Relaxed structures: C2/m NbSb2(10-1) on I4/mmm Pt2Si(101)

2 cells of NbSb2(10-1) on 5 of Pt2Si(101), with [010] along [10-1]; the film is strained by +4.2% and −2.4% in the plane and −0.3% along its normal. The learned potential PET-MAD placed the film on the substrate, for up to three pairs of terminations. DFT then relaxed up to 6 Å on each side of the interface, with the rest of the substrate held and the rest of the film rigid, and the same atoms of each slab alone.

The interface (12 Nb, 40 Pt, 24 Sb and 20 Si atoms), relaxed in r2SCAN+rVV10:
96
Lattice="0 7.1388 0 -9.8447 3.5694 0 0 0 38.4" pbc="T T F"
Pt -1.972 1.586 7.261
Pt -7.878 5.156 7.261
Pt -3.941 5.156 7.261
Pt -0.003 5.156 7.261
Pt -5.91 8.725 7.261
Si -0.001 0.376 7.741
Si -5.908 3.946 7.741
Si -1.97 3.946 7.741
Si -7.877 7.515 7.741
Si -3.939 7.515 7.741
Pt -3.939 2.788 8.701
Pt -0.002 2.788 8.701
Pt -5.909 6.358 8.701
Pt -1.971 6.358 8.701
Pt -7.877 9.927 8.701
Pt -0.001 0.417 10.277
Pt -5.908 3.987 10.277
Pt -1.97 3.987 10.277
Pt -7.876 7.556 10.277
Pt -3.939 7.556 10.277
Si -3.938 2.768 11.109
Si -0.001 2.768 11.109
Si -5.907 6.337 11.109
Si -1.969 6.337 11.109
Si -7.876 9.907 11.109
Pt -1.969 1.553 11.914
Pt -7.876 5.122 11.914
Pt -3.938 5.122 11.914
Pt 0 5.122 11.914
Pt -5.907 8.691 11.914
Pt -3.938 2.639 13.556
Pt 0 2.639 13.556
Pt -5.907 6.208 13.556
Pt -1.969 6.208 13.556
Pt -7.876 9.778 13.556
Si -2 1.438 14.364
Si -7.853 4.998 14.354
Si -3.921 5 14.382
Si -9.836 8.563 14.36
Si -5.917 8.56 14.37
Pt -0.013 0.252 15.144
Pt -5.869 3.777 15.181
Pt -1.952 3.8 15.221
Pt -7.871 7.337 15.198
Pt -3.983 7.347 15.207
Pt -2.061 1.414 16.76
Pt -7.819 4.905 16.76
Pt -3.911 4.997 16.827
Pt -9.766 8.642 16.755
Pt -5.959 8.574 16.811
Si -9.815 3.809 17.58
Si -5.894 3.787 17.678
Si -2.004 3.847 17.78
Si -7.856 7.429 17.758
Si -3.957 7.383 17.774
Pt -0.01 2.624 17.985
Pt -5.92 6.159 18.325
Pt -1.91 6.2 18.345
Pt -3.968 2.588 18.402
Pt -7.81 9.735 18.715
Sb -0.102 6.153 20.357
Sb -9.589 6.151 20.497
Sb -5.597 2.592 20.593
Sb -5.68 6.149 20.9
Nb -7.708 4.288 21.541
Nb -7.703 8 21.522
Nb -1.008 0.828 22.285
Nb -0.991 4.331 22.297
Sb -3.232 2.588 22.58
Sb -3.259 6.146 22.563
Sb -8.913 6.147 23.527
Sb -8.935 9.715 23.505
Sb -6.224 4.356 24.106
Sb -6.223 7.944 24.102
Sb -2.118 0.803 24.889
Sb -2.117 4.354 24.893
Nb -4.289 2.581 25.374
Nb -4.286 6.149 25.354
Nb -7.487 6.151 26.076
Nb -7.487 9.72 26.076
Sb -9.655 4.367 26.632
Sb -9.655 7.937 26.632
Sb -5.605 4.36 27.34
Sb -5.605 7.93 27.34
Sb -2.786 2.572 27.956
Sb -2.786 6.142 27.956
Sb -8.488 6.148 28.962
Sb -8.488 9.718 28.962
Nb -0.955 0.791 29.246
Nb -0.955 4.36 29.246
Nb -4.105 4.357 29.788
Nb -4.105 7.926 29.788
Sb -6.129 2.574 30.696
Sb -6.129 6.143 30.696
Sb -2.206 2.574 31.197
Sb -2.206 6.143 31.197

The strained slab of C2/m NbSb2(10-1) alone (12 Nb and 24 Sb atoms), relaxed in r2SCAN+rVV10:
36
Lattice="0 7.1388 0 -9.8447 3.5694 0 0 0 24" pbc="T T F"
Sb -9.658 6.188 6.598
Sb -9.658 9.757 6.598
Sb -5.713 2.618 7.099
Sb -5.713 6.188 7.099
Nb -7.744 4.404 7.871
Nb -7.744 7.974 7.871
Nb -1.057 0.832 8.462
Nb -1.057 4.402 8.462
Sb -3.342 2.62 8.801
Sb -3.342 6.189 8.801
Sb -9 6.188 9.768
Sb -9 9.758 9.768
Sb -6.261 4.404 10.387
Sb -6.261 7.973 10.387
Sb -2.118 0.83 11.111
Sb -2.118 4.399 11.111
Nb -4.297 2.618 11.608
Nb -4.297 6.187 11.608
Nb -7.523 6.188 12.332
Nb -7.523 9.757 12.332
Sb -9.691 4.404 12.888
Sb -9.691 7.973 12.888
Sb -5.641 4.397 13.596
Sb -5.641 7.966 13.596
Sb -2.822 2.609 14.212
Sb -2.822 6.178 14.212
Sb -8.524 6.185 15.218
Sb -8.524 9.755 15.218
Nb -0.991 0.828 15.502
Nb -0.991 4.397 15.502
Nb -4.141 4.393 16.044
Nb -4.141 7.963 16.044
Sb -6.165 2.611 16.952
Sb -6.165 6.18 16.952
Sb -2.242 2.611 17.453
Sb -2.242 6.18 17.453
